Relaxed structures from a DFT study of an O vacancy holding one H in amorphous In-Ga-Zn oxide (In:Ga:Zn = 5:1:6)

They can include metastable forms and reference structures, such as a clean host or a free molecule. Learned potentials proposed many of the starting structures, and made any amorphous part.

A periodic cell (Ga6HIn30O89Zn36, charge +1), relaxed in r2SCAN:
162
Lattice="12.7451 0 0 0 12.7451 0 0 0 12.7451" pbc="T T T"
O 6.262 1.543 0.015
O 8.938 12.474 0.101
O 6.803 4.487 0.171
Ga 2.96 5.134 0.201
O 10.536 6.255 0.311
O 1.155 11.544 0.283
O 3.737 3.474 0.536
O 4.791 11.012 0.495
O 4.141 6.459 0.608
O 9.392 8.964 0.584
Zn 11.345 9.302 0.737
O 1.171 1.693 0.912
Zn 8.633 4.015 0.856
O 1.364 5.666 1.029
Zn 12.432 2.931 1.149
Zn 2.991 11.647 1.074
Zn 12.43 12.628 1.13
Zn 8.956 10.848 1.261
O 10.998 11.157 1.298
In 5.807 3.049 1.404
O 2.592 9.456 1.536
In 9.15 7.065 1.638
In 9.319 1.171 1.679
O 7.116 7.087 1.783
Zn 3.276 7.606 1.851
In 5.65 9.585 1.92
O 11.367 1.337 2.106
In 2.654 2.281 2.19
O 7.786 2.556 2.195
O 9.082 5.022 2.419
O 12.177 8.816 2.495
O 7.672 9.962 2.532
O 2.965 12.684 2.78
O 4.655 2.123 2.857
O 12.202 3.908 2.906
O 2.827 4.249 3.021
O 9.072 12.3 3.108
In 1.066 5.382 3.224
O 4.81 8.044 3.156
In 1.3 9.469 3.172
O 0.391 11.455 3.158
H 9.754 7.609 3.325
O 5.892 4.653 3.372
O 1.991 7.327 3.366
In 11.027 11.348 3.413
Zn 6.223 6.656 3.469
Zn 10.585 4.908 3.645
O 5.279 10.97 3.562
In 4.853 0.282 3.701
O 1.287 1.796 3.937
In 7.808 3.795 3.888
Zn 7.293 11.38 3.863
Ga 1.515 12.677 3.921
Ga 11.397 8.101 3.961
In 11.791 2.096 4.113
O 11.883 6.297 4.115
Zn 8.407 8.924 4.084
Ga 4.214 4.371 4.228
O 9.659 2.47 4.434
O 6.843 0.42 4.53
O 10.278 9.639 4.5
Zn 9.106 0.647 4.788
O 11.171 0.09 4.897
In 3.454 7.798 4.877
O 2.463 9.761 4.904
O 7.402 7.452 4.963
O 9.166 4.947 5.154
O 4.265 5.924 5.325
Zn 4.32 10.551 5.258
O 1.438 4.943 5.407
O 12.472 8.488 5.513
O 7.651 10.204 5.513
O 3.857 3.173 5.619
O 1.41 12.345 5.704
In 1.743 2.861 5.843
O 4.326 12.514 5.781
O 7.097 2.968 5.866
O 12.447 2.498 6.107
In 0.086 6.428 6.067
Zn 9.076 3.298 6.198
Zn 8.626 6.468 6.173
Zn 6.581 8.625 6.305
O 4.673 8.935 6.299
Zn 12.338 12.502 6.383
In 6.305 0.747 6.484
O 1.958 7.428 6.571
In 10.803 9.429 6.601
O 8.661 0.279 6.704
Zn 5.553 3.603 6.758
In 1.371 9.486 6.837
O 10.104 7.524 6.872
Ga 2.812 12.489 6.89
Ga 8.152 11.201 6.952
In 3.028 5.653 7.081
O 12.38 10.629 7.223
O 2.27 1.403 7.576
Zn 11.786 3.45 7.631
O 11.938 5.368 7.564
O 2.763 10.844 7.722
O 6.567 11.714 7.709
O 5.256 1.818 7.866
O 9.807 2.924 7.873
O 9.532 10.509 7.893
O 4.614 4.611 8.066
O 11.896 0.325 8.181
O 1.921 4.207 8.23
O 8.334 5.762 8.193
In 9.932 0.875 8.281
O 6.547 8.541 8.307
Zn 4.504 8.749 8.298
In 10.486 6.324 8.607
In 3.451 2.791 8.706
O 3.529 7.108 8.848
Zn 0.756 1.253 8.969
O 0.875 9.043 9.135
Zn 12.391 11.323 9.115
Zn 8.701 3.982 9.163
O 12.267 2.822 9.436
In 7.174 6.974 9.464
Zn 5.997 1.585 9.594
In 6.39 10.88 9.583
Zn 9.595 9.737 9.707
Zn 2.454 10.557 9.7
Zn 4.2 5.473 9.815
O 4.523 10.073 9.833
O 1.278 12.164 9.88
O 10.402 7.909 9.969
O 7.528 2.79 10.102
In 1.934 7.47 10.147
In 0.944 4.21 10.222
O 10.104 4.843 10.221
O 9.704 0.894 10.312
O 2.021 2.269 10.419
O 4.751 2.94 10.394
O 0.238 6.253 10.442
Zn 12.102 8.822 10.448
O 11.17 10.666 10.494
O 5.856 5.832 10.639
O 7.982 10.139 10.599
O 6.376 12.733 10.595
Zn 6.317 3.943 11.099
O 2.688 5.3 11.076
In 11.002 2.649 11.157
Zn 9.741 6.423 11.333
O 2.604 9.121 11.297
O 7.957 7.131 11.418
In 7.988 1.194 11.578
Zn 10.576 12.198 11.569
In 1.348 0.509 11.729
Zn 3.594 2.278 11.766
Zn 4.432 9.584 11.792
O 11.96 0.797 11.946
Zn 7.863 8.995 12.107
O 12.4 3.932 12.163
O 3.401 0.442 12.315
O 12.613 8.405 12.313
Zn 5.285 12.673 12.323
In 12.516 6.133 12.523
O 9.434 2.566 12.625
O 5.948 8.718 12.649
In 6.154 6.56 12.728
Zn 1.367 9.622 12.717

A periodic cell (Ga6HIn30O89Zn36, charge +1), relaxed in HSE06:
162
Lattice="12.7451 0 0 0 12.7451 0 0 0 12.7451" pbc="T T T"
O 6.286 1.537 0.019
O 8.952 12.486 0.102
O 6.781 4.474 0.181
Ga 2.963 5.124 0.212
O 10.558 6.307 0.295
O 1.163 11.551 0.289
O 4.793 11.014 0.494
O 3.743 3.467 0.551
O 4.142 6.447 0.612
O 9.376 8.964 0.582
Zn 11.333 9.279 0.762
O 1.193 1.705 0.911
Zn 8.613 4 0.853
O 1.361 5.652 1.036
Zn 2.998 11.668 1.076
Zn 12.417 12.618 1.124
Zn 12.451 2.933 1.165
Zn 8.963 10.848 1.263
O 10.996 11.143 1.332
In 5.811 3.023 1.401
O 2.59 9.446 1.536
In 9.159 7.057 1.63
In 9.328 1.168 1.682
O 7.135 7.057 1.761
Zn 3.286 7.6 1.86
In 5.643 9.603 1.922
O 11.366 1.335 2.113
In 2.661 2.283 2.199
O 7.793 2.552 2.201
O 9.099 5.017 2.399
O 12.203 8.793 2.503
O 7.657 9.976 2.527
O 4.658 2.097 2.835
O 2.965 12.682 2.796
O 12.215 3.905 2.921
O 2.822 4.239 3.034
O 9.074 12.313 3.12
In 1.071 5.379 3.231
O 4.813 8.057 3.152
In 1.311 9.467 3.161
O 0.389 11.44 3.177
H 9.76 7.613 3.307
O 5.892 4.657 3.398
Zn 6.234 6.667 3.45
O 2.001 7.315 3.375
In 11.026 11.358 3.426
Zn 10.585 4.907 3.64
O 5.27 10.983 3.557
In 4.844 0.283 3.721
O 1.284 1.792 3.934
In 7.805 3.795 3.882
Zn 7.286 11.388 3.866
Ga 1.506 12.676 3.917
Ga 11.419 8.096 3.967
In 11.791 2.1 4.12
O 11.89 6.292 4.122
Zn 8.413 8.942 4.079
Ga 4.209 4.387 4.235
O 9.671 2.477 4.439
O 10.3 9.636 4.494
O 6.822 0.417 4.551
Zn 9.116 0.659 4.797
O 11.185 0.097 4.893
O 7.399 7.468 4.946
In 3.45 7.793 4.881
O 2.445 9.743 4.903
O 9.144 4.944 5.134
Zn 4.301 10.547 5.244
O 4.241 5.926 5.34
O 1.445 4.941 5.414
O 12.46 8.46 5.54
O 7.657 10.218 5.514
O 3.846 3.171 5.606
O 1.414 12.364 5.7
In 1.744 2.859 5.821
O 4.32 12.508 5.788
O 7.092 2.969 5.856
O 12.458 2.533 6.099
In 0.098 6.416 6.066
Zn 8.61 6.467 6.147
Zn 9.055 3.304 6.195
Zn 6.575 8.632 6.293
O 4.665 8.937 6.287
Zn 12.342 12.481 6.379
In 6.299 0.733 6.494
O 1.957 7.423 6.58
In 10.801 9.413 6.595
O 8.683 0.283 6.719
Zn 5.538 3.587 6.75
In 1.367 9.475 6.84
O 10.059 7.537 6.868
Ga 8.169 11.211 6.948
Ga 2.805 12.495 6.889
In 3.018 5.649 7.092
O 12.377 10.612 7.208
O 2.277 1.411 7.575
Zn 11.798 3.478 7.64
O 11.923 5.401 7.559
O 2.739 10.85 7.714
O 6.593 11.721 7.72
O 5.26 1.811 7.863
O 9.814 2.935 7.863
O 9.535 10.49 7.87
O 4.596 4.6 8.064
O 11.897 0.327 8.171
O 8.314 5.748 8.185
In 9.953 0.904 8.278
O 1.925 4.221 8.26
O 6.537 8.475 8.287
Zn 4.527 8.726 8.301
In 10.446 6.336 8.579
In 3.443 2.793 8.706
O 3.513 7.104 8.86
Zn 0.756 1.258 8.972
O 0.867 9.05 9.136
Zn 12.396 11.322 9.102
Zn 8.72 3.979 9.177
O 12.263 2.833 9.452
In 7.16 6.938 9.458
Zn 6.004 1.603 9.596
In 6.389 10.912 9.591
Zn 9.583 9.742 9.691
Zn 2.457 10.566 9.69
Zn 4.182 5.468 9.821
O 4.545 10.078 9.826
O 10.407 7.918 9.939
O 1.274 12.168 9.888
O 7.531 2.799 10.119
In 1.926 7.494 10.134
In 0.95 4.209 10.239
O 10.103 4.893 10.196
O 9.71 0.913 10.302
O 2.007 2.262 10.42
O 4.737 2.925 10.387
O 0.284 6.256 10.479
Zn 12.087 8.832 10.459
O 11.159 10.675 10.473
O 6.392 0.001 10.597
O 5.843 5.825 10.643
O 7.96 10.119 10.578
Zn 6.297 3.936 11.107
O 2.696 5.25 11.097
In 11.029 2.622 11.181
Zn 9.754 6.463 11.319
O 2.609 9.127 11.281
O 7.943 7.118 11.397
Zn 10.572 12.206 11.546
In 8.002 1.204 11.581
In 1.356 0.499 11.735
Zn 3.567 2.294 11.767
Zn 4.439 9.584 11.788
O 11.972 0.783 11.949
Zn 7.848 8.975 12.092
O 12.392 3.932 12.169
O 3.403 0.446 12.304
O 12.614 8.422 12.316
Zn 5.287 12.684 12.321
In 12.529 6.136 12.532
O 9.447 2.56 12.625
In 6.148 6.552 12.729
O 5.938 8.708 12.669
Zn 1.38 9.625 12.711

A periodic cell (Ga6In30O90Zn36), relaxed in r2SCAN:
162
Lattice="12.7451 0 0 0 12.7451 0 0 0 12.7451" pbc="T T T"
O 6.263 1.521 0.028
O 8.967 12.469 0.097
O 6.798 4.471 0.17
Ga 2.98 5.138 0.206
O 10.558 6.268 0.301
O 1.154 11.556 0.27
O 3.747 3.474 0.545
O 4.782 11.01 0.503
O 4.15 6.469 0.611
O 9.406 8.955 0.63
Zn 8.624 3.991 0.827
Zn 11.353 9.288 0.785
O 1.192 1.693 0.912
O 1.395 5.688 1.039
Zn 12.445 2.924 1.142
Zn 2.983 11.654 1.075
Zn 12.433 12.633 1.121
Zn 8.979 10.854 1.255
O 11.014 11.162 1.311
In 5.819 3.036 1.414
O 2.579 9.473 1.526
In 9.158 7.028 1.649
In 9.339 1.173 1.678
O 7.119 7.081 1.78
Zn 3.274 7.625 1.838
In 5.655 9.602 1.922
O 11.385 1.337 2.114
In 2.66 2.296 2.198
O 7.786 2.529 2.192
O 9.114 4.962 2.383
O 12.203 8.803 2.525
O 7.655 10.043 2.5
O 2.97 12.694 2.779
O 4.655 2.129 2.869
O 12.236 3.905 2.883
O 2.852 4.258 3.034
O 4.793 8.069 3.129
O 0.416 11.476 3.149
O 9.084 12.341 3.126
In 1.102 5.398 3.229
In 1.31 9.479 3.175
O 5.918 4.64 3.362
O 2.027 7.344 3.375
In 11.054 11.419 3.423
Zn 6.199 6.667 3.453
Zn 10.643 4.983 3.591
O 9.677 7.502 3.618
O 5.271 10.977 3.58
In 4.848 0.287 3.714
O 1.307 1.816 3.945
In 7.857 3.784 3.871
Zn 7.297 11.412 3.872
Ga 1.522 12.698 3.923
Ga 11.391 8.105 3.995
Zn 8.445 9.008 4.034
In 11.793 2.146 4.125
O 12.034 6.273 4.109
Ga 4.25 4.365 4.235
O 6.828 0.441 4.535
O 9.657 2.478 4.453
O 10.357 9.825 4.563
Zn 9.129 0.665 4.804
O 11.214 0.163 4.908
O 7.24 7.529 4.912
In 3.482 7.813 4.878
O 2.451 9.769 4.922
O 9.244 4.932 5.12
O 4.296 5.932 5.315
Zn 4.322 10.559 5.273
O 1.519 4.937 5.452
Zn 8.873 6.717 5.535
O 7.659 10.219 5.518
O 3.894 3.174 5.633
O 12.411 8.432 5.609
O 1.421 12.378 5.708
In 1.772 2.854 5.848
O 4.329 12.523 5.799
O 7.12 2.992 5.869
O 12.465 2.57 6.112
In 0.135 6.394 6.08
Zn 9.077 3.356 6.231
Zn 6.595 8.621 6.343
O 4.672 8.954 6.318
Zn 12.349 12.501 6.389
In 6.315 0.765 6.492
O 1.986 7.431 6.573
In 10.78 9.482 6.61
O 8.655 0.296 6.698
Zn 5.597 3.631 6.777
O 9.867 7.654 6.88
In 1.361 9.469 6.857
Ga 2.815 12.492 6.903
Ga 8.156 11.217 6.953
In 3.06 5.652 7.069
O 12.394 10.643 7.233
O 11.835 5.415 7.534
O 2.285 1.414 7.586
Zn 11.775 3.485 7.65
O 2.757 10.847 7.73
O 6.575 11.729 7.725
O 5.276 1.833 7.881
O 9.807 2.917 7.892
O 9.548 10.6 7.934
O 4.634 4.621 8.078
O 11.909 0.334 8.185
In 9.938 0.861 8.277
O 1.943 4.242 8.264
Zn 4.491 8.775 8.304
O 8.281 5.668 8.404
O 6.54 8.583 8.351
In 10.306 6.342 8.494
In 3.464 2.805 8.715
O 3.545 7.123 8.856
Zn 0.76 1.27 8.97
O 0.88 9.042 9.138
Zn 12.4 11.324 9.124
Zn 8.708 3.934 9.246
O 12.296 2.837 9.429
In 7.157 6.999 9.505
Zn 5.989 1.547 9.613
In 6.415 10.842 9.58
Zn 9.609 9.731 9.711
Zn 2.462 10.574 9.712
Zn 4.203 5.487 9.817
O 4.52 10.094 9.843
O 10.398 7.878 9.928
O 1.286 12.174 9.88
O 7.512 2.747 10.144
In 0.959 4.222 10.242
In 1.952 7.483 10.153
O 9.709 0.888 10.305
O 10.168 4.743 10.278
O 2.034 2.274 10.427
O 4.758 2.924 10.401
Zn 12.093 8.774 10.439
O 0.276 6.271 10.473
O 11.187 10.654 10.499
O 7.997 10.103 10.617
O 6.385 12.697 10.605
O 5.841 5.843 10.673
In 10.996 2.712 11.14
Zn 6.309 3.945 11.095
O 2.712 5.29 11.088
Zn 9.766 6.357 11.306
O 2.609 9.132 11.305
O 7.989 7.104 11.45
Zn 10.602 12.216 11.547
In 7.995 1.169 11.588
In 1.35 0.526 11.726
Zn 3.6 2.276 11.778
Zn 4.441 9.586 11.797
O 11.967 0.827 11.937
Zn 7.898 8.968 12.138
O 12.439 3.941 12.172
O 3.406 0.435 12.305
O 12.608 8.416 12.318
Zn 5.288 12.658 12.325
In 12.537 6.143 12.543
O 9.446 2.546 12.624
O 5.962 8.725 12.645
In 6.165 6.559 12.742
Zn 1.353 9.635 12.71

A periodic cell (Ga6HIn30O89Zn36, charge -1), relaxed in r2SCAN:
162
Lattice="12.7451 0 0 0 12.7451 0 0 0 12.7451" pbc="T T T"
In 12.307 6.062 0.013
Zn 1.318 9.589 0.084
O 8.953 12.554 0.145
O 6.866 4.562 0.171
Ga 2.983 5.158 0.219
O 10.065 5.912 0.181
O 1.176 11.544 0.311
O 3.834 3.532 0.541
O 9.374 8.965 0.507
O 4.762 10.998 0.55
O 4.113 6.555 0.587
Zn 8.831 4.263 0.721
Zn 11.3 9.424 0.667
O 1.286 1.748 0.858
O 1.382 5.535 1.058
Zn 12.457 12.587 1.138
Zn 12.505 2.894 1.165
Zn 8.935 10.918 1.242
Zn 2.96 11.518 1.208
O 10.961 11.223 1.258
In 5.877 3.124 1.432
O 7.052 7.143 1.735
In 9.082 7.091 1.653
O 2.435 9.474 1.711
In 9.382 1.308 1.81
Zn 3.228 7.672 1.882
In 5.704 9.562 1.93
O 11.486 1.305 2.056
In 2.73 2.26 2.19
O 7.737 2.546 2.202
O 9.065 5.028 2.522
Ga 11.796 7.243 2.502
O 7.693 10.032 2.483
O 12.032 9.041 2.565
O 4.709 2.108 2.841
O 2.994 12.685 2.814
O 12.277 3.843 2.916
O 2.92 4.208 3.051
O 9.089 12.362 3.121
H 9.691 7.807 3.242
O 4.803 8.039 3.164
O 0.4 11.481 3.186
In 1.156 5.268 3.266
O 5.953 4.641 3.417
Zn 6.226 6.631 3.424
O 1.95 7.291 3.4
In 11.033 11.318 3.405
In 1.135 9.419 3.457
O 5.328 10.994 3.546
Zn 10.631 4.756 3.647
In 4.884 0.293 3.734
In 7.916 3.697 3.929
Zn 7.357 11.455 3.852
O 1.349 1.796 3.956
O 9.732 2.415 4.036
Zn 8.513 9.033 4.03
Ga 1.543 12.671 3.952
In 11.861 2.055 4.106
O 11.946 6.232 4.065
Ga 4.285 4.355 4.266
O 6.845 0.485 4.574
O 10.04 10.044 4.662
Zn 9.22 0.714 4.833
O 7.441 7.508 4.844
O 11.241 0.121 4.895
In 3.467 7.786 4.9
O 2.566 9.784 4.945
O 9.276 4.881 5.207
Zn 4.42 10.524 5.248
O 4.261 5.9 5.358
O 1.437 4.952 5.452
O 12.724 8.691 5.457
O 7.465 10.236 5.492
O 3.866 3.12 5.614
Zn 8.965 6.685 5.643
O 1.438 12.348 5.737
O 4.364 12.488 5.824
In 1.749 2.862 5.868
O 7.092 3.069 5.926
In 0.053 6.597 5.967
O 12.461 2.506 6.125
Zn 6.605 8.578 6.269
O 4.697 8.901 6.316
In 10.957 9.451 6.395
Zn 12.349 12.492 6.412
In 6.33 0.684 6.541
O 1.997 7.426 6.582
O 8.713 0.255 6.686
O 10.301 7.495 6.706
Zn 5.47 3.551 6.775
Zn 8.585 3.97 6.766
In 1.422 9.501 6.893
Ga 8.218 11.145 6.881
Ga 2.84 12.478 6.922
In 2.952 5.641 7.105
O 12.419 10.664 7.303
O 12.038 5.439 7.519
O 2.284 1.397 7.606
Zn 11.78 3.524 7.607
O 9.566 10.351 7.762
O 2.802 10.852 7.784
O 6.687 11.714 7.764
O 5.273 1.792 7.898
O 9.796 3.006 7.894
O 4.561 4.6 8.073
O 8.349 5.56 8.148
O 11.876 0.371 8.195
In 9.922 0.969 8.263
O 1.891 4.204 8.303
O 6.553 8.423 8.251
Zn 4.523 8.702 8.314
In 10.472 6.321 8.476
In 3.413 2.786 8.767
O 3.49 7.117 8.918
Zn 0.736 1.287 8.99
Zn 12.353 11.378 9.148
O 0.932 9.006 9.191
In 7.128 6.807 9.336
O 12.24 2.853 9.449
Zn 8.844 3.915 9.45
Zn 5.986 1.565 9.643
Zn 9.604 9.753 9.598
In 6.393 10.904 9.618
Zn 2.416 10.517 9.74
Zn 4.163 5.463 9.812
O 10.422 7.936 9.843
O 4.551 10.035 9.849
O 1.278 12.165 9.885
O 7.52 2.783 10.165
O 10.21 4.993 10.153
O 9.696 0.917 10.315
In 0.886 4.244 10.304
In 1.925 7.441 10.294
O 4.739 2.918 10.409
Zn 12.104 8.831 10.429
O 1.991 2.285 10.461
O 11.142 10.676 10.493
O 5.833 5.77 10.621
O 8.055 10.25 10.568
O 0.218 6.258 10.685
O 6.37 12.731 10.654
O 2.696 5.293 11.093
In 11.06 2.52 11.217
Zn 6.276 3.903 11.179
Zn 9.72 6.597 11.202
O 7.889 7.21 11.242
O 2.592 9.142 11.393
Zn 10.532 12.174 11.607
In 1.399 0.476 11.742
In 7.993 1.23 11.658
Zn 3.595 2.292 11.821
Zn 4.427 9.606 11.812
O 12.001 0.723 11.927
Zn 7.874 9.033 12.011
O 12.345 3.899 12.212
O 3.43 0.442 12.294
O 12.541 8.471 12.307
Zn 5.281 12.682 12.392
O 5.976 8.766 12.614
O 6.212 1.616 12.731
O 9.465 2.606 12.659
In 6.142 6.605 12.656

A periodic cell (Ga6HIn30O89Zn36, charge -1), relaxed in HSE06:
162
Lattice="12.7451 0 0 0 12.7451 0 0 0 12.7451" pbc="T T T"
In 12.317 6.046 0.039
Zn 1.327 9.601 0.072
O 8.971 12.568 0.143
O 6.859 4.556 0.179
Ga 2.998 5.147 0.224
O 10.061 5.924 0.177
O 1.177 11.558 0.324
O 3.852 3.525 0.547
O 9.359 8.97 0.506
O 4.77 11.003 0.543
O 4.121 6.544 0.589
Zn 8.834 4.274 0.706
Zn 11.288 9.406 0.708
O 1.312 1.762 0.848
O 1.403 5.509 1.069
Zn 12.421 12.572 1.121
Zn 12.521 2.883 1.177
Zn 8.94 10.919 1.233
Zn 2.969 11.531 1.204
O 10.95 11.206 1.322
In 5.891 3.111 1.437
In 9.083 7.084 1.641
O 7.067 7.124 1.713
O 2.446 9.471 1.698
In 9.384 1.314 1.823
Zn 3.238 7.664 1.887
In 5.697 9.585 1.927
O 11.481 1.297 2.067
In 2.739 2.257 2.188
O 7.742 2.54 2.221
O 9.074 5.023 2.513
Ga 11.832 7.208 2.5
O 7.677 10.06 2.475
O 12.082 8.993 2.563
O 4.711 2.069 2.804
O 2.987 12.671 2.831
O 12.294 3.83 2.924
O 2.921 4.183 3.065
H 9.779 7.776 3.18
O 4.804 8.06 3.154
O 0.382 11.461 3.225
O 9.074 12.396 3.156
In 1.173 5.251 3.258
O 5.944 4.645 3.401
Zn 6.226 6.642 3.398
O 1.963 7.278 3.407
In 1.157 9.419 3.425
In 11.016 11.362 3.439
O 5.318 11.007 3.546
Zn 10.639 4.748 3.643
In 4.865 0.293 3.75
O 1.343 1.789 3.942
In 7.919 3.725 3.918
Zn 7.344 11.478 3.858
Ga 1.527 12.668 3.947
O 9.747 2.442 4.043
Zn 8.507 9.07 4.019
In 11.861 2.062 4.115
O 11.982 6.207 4.063
Ga 4.29 4.363 4.266
O 6.801 0.488 4.615
O 10.084 10.006 4.637
O 7.445 7.541 4.797
O 11.231 0.149 4.912
Zn 9.204 0.762 4.858
In 3.466 7.776 4.903
O 2.527 9.757 4.95
O 9.286 4.901 5.191
Zn 4.378 10.515 5.226
O 4.263 5.898 5.358
O 1.472 4.934 5.457
O 12.695 8.619 5.543
O 7.493 10.261 5.497
O 3.87 3.11 5.596
Zn 8.944 6.69 5.614
O 1.432 12.386 5.735
In 1.765 2.841 5.832
O 4.333 12.469 5.834
O 7.101 3.142 5.883
In 0.11 6.556 5.958
O 12.485 2.543 6.114
Zn 6.606 8.591 6.245
O 4.696 8.905 6.293
In 10.941 9.429 6.404
Zn 12.346 12.478 6.413
In 6.27 0.609 6.564
O 2.032 7.408 6.587
O 8.706 0.272 6.711
Zn 8.598 3.98 6.747
Zn 5.475 3.529 6.761
O 10.13 7.562 6.776
In 1.4 9.465 6.909
Ga 8.234 11.162 6.89
Ga 2.812 12.469 6.932
In 2.968 5.624 7.107
O 12.413 10.657 7.284
O 11.983 5.476 7.478
O 2.297 1.405 7.61
Zn 11.792 3.549 7.611
O 9.591 10.396 7.761
O 2.764 10.841 7.778
O 6.69 11.681 7.774
O 5.295 1.787 7.893
O 9.804 3.009 7.882
O 4.554 4.577 8.068
O 11.877 0.386 8.189
O 8.323 5.527 8.167
O 6.539 8.344 8.214
In 9.935 0.989 8.259
O 1.9 4.235 8.346
Zn 4.545 8.681 8.309
In 10.43 6.342 8.46
In 3.404 2.794 8.771
O 3.482 7.117 8.935
Zn 0.737 1.3 8.997
Zn 12.353 11.385 9.126
O 0.922 8.996 9.19
In 7.112 6.774 9.333
Zn 8.854 3.917 9.436
O 12.242 2.874 9.465
Zn 6.006 1.593 9.646
Zn 9.598 9.751 9.583
In 6.391 10.934 9.642
Zn 2.403 10.511 9.733
Zn 4.15 5.459 9.812
O 10.425 7.941 9.841
O 4.574 10.037 9.839
O 1.271 12.169 9.895
O 10.213 5.018 10.127
O 7.531 2.796 10.19
O 9.702 0.948 10.306
In 0.895 4.246 10.33
In 1.918 7.447 10.29
O 4.727 2.906 10.401
Zn 12.09 8.845 10.443
O 1.982 2.28 10.463
O 8.034 10.219 10.549
O 11.132 10.694 10.468
O 5.821 5.762 10.626
O 6.39 0.005 10.655
O 0.252 6.257 10.736
O 2.703 5.264 11.109
In 11.078 2.516 11.23
Zn 6.26 3.898 11.188
Zn 9.717 6.599 11.192
O 7.873 7.191 11.225
O 2.594 9.143 11.375
Zn 10.524 12.196 11.563
In 1.403 0.47 11.748
In 8.01 1.251 11.67
Zn 3.577 2.3 11.821
Zn 4.433 9.603 11.803
O 12.006 0.72 11.931
Zn 7.861 9.006 11.999
O 12.343 3.894 12.22
O 3.43 0.441 12.279
O 12.536 8.513 12.311
Zn 5.285 12.701 12.387
O 5.966 8.755 12.63
O 6.236 1.619 12.734
O 9.482 2.606 12.664
In 6.138 6.597 12.656

A periodic cell (Ga6HIn30O89Zn36, charge +1), relaxed in r2SCAN:
162
Lattice="12.7451 0 0 0 12.7451 0 0 0 12.7451" pbc="T T T"
O 8.962 12.531 0.079
O 6.803 4.486 0.169
Ga 2.957 5.143 0.191
O 1.173 11.547 0.24
O 10.519 6.301 0.45
O 3.725 3.478 0.524
O 4.781 11.019 0.456
O 4.166 6.433 0.638
O 9.392 9.009 0.567
Zn 11.338 9.294 0.736
O 1.164 1.673 0.901
Zn 8.639 4.079 0.881
O 1.367 5.703 1.015
Zn 2.993 11.668 1.043
Zn 12.436 2.929 1.149
Zn 12.455 12.655 1.081
Zn 8.98 10.897 1.164
O 11.028 11.183 1.254
In 5.81 3.045 1.4
O 2.606 9.458 1.523
In 9.318 1.212 1.685
O 7.139 7.077 1.778
Zn 3.243 7.6 1.82
In 9.218 7.186 1.928
In 5.612 9.601 1.892
O 11.372 1.331 2.108
In 2.648 2.275 2.169
O 7.776 2.57 2.204
O 7.635 10.085 2.413
O 9.044 5.032 2.49
O 12.205 8.798 2.467
O 4.644 2.113 2.843
O 2.967 12.685 2.759
O 12.198 3.911 2.898
O 2.798 4.235 3.007
O 4.792 8.045 3.136
O 0.427 11.465 3.125
O 9.083 12.323 3.102
In 1.052 5.391 3.21
In 1.306 9.474 3.157
O 5.849 4.591 3.334
Zn 6.041 6.547 3.273
O 1.986 7.326 3.354
In 11.075 11.454 3.358
O 5.258 10.959 3.56
In 4.839 0.279 3.699
Zn 10.582 4.899 3.659
Zn 8.707 9.129 3.767
Zn 7.266 11.389 3.823
O 1.29 1.799 3.931
In 7.805 3.809 3.908
Ga 11.379 8.118 3.927
Ga 1.526 12.686 3.911
In 11.796 2.112 4.112
O 11.856 6.307 4.099
Ga 4.179 4.328 4.218
O 9.653 2.466 4.424
O 6.832 0.395 4.532
H 7.976 7.254 4.536
O 10.422 9.773 4.501
Zn 9.114 0.642 4.785
O 11.192 0.134 4.893
In 3.442 7.781 4.865
O 2.457 9.748 4.9
O 9.208 4.927 5.208
O 7.245 7.053 5.154
O 4.23 5.893 5.293
Zn 4.304 10.54 5.258
O 1.415 4.936 5.395
O 7.747 10.049 5.392
O 12.454 8.452 5.514
O 3.847 3.138 5.613
O 1.409 12.343 5.692
In 1.733 2.857 5.841
O 4.313 12.505 5.776
O 7.099 2.961 5.854
O 12.443 2.507 6.106
In 0.055 6.409 6.064
Zn 9.084 3.248 6.202
Zn 6.613 8.605 6.247
O 4.702 8.908 6.255
Zn 8.733 6.298 6.434
Zn 12.337 12.486 6.371
In 6.295 0.695 6.488
O 1.947 7.414 6.557
In 10.819 9.396 6.608
O 8.65 0.219 6.685
Zn 5.552 3.582 6.744
In 1.363 9.466 6.827
Ga 8.166 11.115 6.855
Ga 2.8 12.479 6.888
O 10.132 7.509 7.019
In 3.016 5.645 7.068
O 12.386 10.623 7.214
O 2.266 1.394 7.573
Zn 11.772 3.429 7.635
O 11.933 5.344 7.577
O 6.552 11.582 7.589
O 2.765 10.824 7.703
O 5.267 1.794 7.859
O 9.798 2.89 7.889
O 9.517 10.479 7.872
O 4.609 4.598 8.044
O 11.888 0.323 8.166
O 1.92 4.203 8.226
O 6.56 8.48 8.241
In 9.914 0.831 8.277
O 8.409 5.732 8.326
Zn 4.529 8.717 8.264
In 3.45 2.785 8.693
In 10.636 6.326 8.784
O 3.513 7.104 8.828
Zn 0.741 1.26 8.953
O 0.852 9.031 9.13
Zn 12.401 11.323 9.095
Zn 8.764 3.969 9.222
O 12.268 2.828 9.442
In 7.195 6.993 9.482
In 6.402 10.887 9.532
Zn 6.008 1.612 9.593
Zn 9.589 9.726 9.704
Zn 2.463 10.543 9.678
Zn 4.202 5.481 9.791
O 4.545 10.055 9.793
O 1.291 12.161 9.848
O 7.531 2.808 10.116
In 1.913 7.46 10.135
O 10.403 7.918 10.087
In 0.949 4.211 10.224
O 9.701 0.916 10.306
O 10.137 4.828 10.343
O 2.028 2.277 10.409
O 4.753 2.959 10.376
O 0.192 6.243 10.422
Zn 12.101 8.871 10.478
O 11.157 10.694 10.466
O 5.847 5.847 10.629
O 7.945 10.074 10.56
O 6.398 12.735 10.55
Zn 6.315 3.968 11.094
O 2.678 5.336 11.065
In 10.999 2.69 11.168
O 2.61 9.119 11.267
O 7.942 7.13 11.427
Zn 9.708 6.426 11.481
Zn 10.592 12.232 11.546
In 7.995 1.232 11.579
In 1.363 0.513 11.691
Zn 3.609 2.288 11.754
Zn 4.445 9.577 11.751
O 11.976 0.824 11.918
Zn 7.863 8.99 12.129
O 12.42 3.949 12.181
O 3.411 0.452 12.284
O 12.631 8.409 12.314
Zn 5.295 12.669 12.284
In 12.477 6.144 12.539
O 9.437 2.613 12.646
O 5.936 8.715 12.646
O 6.253 1.543 12.74
In 6.18 6.563 12.723
Zn 1.386 9.623 12.702
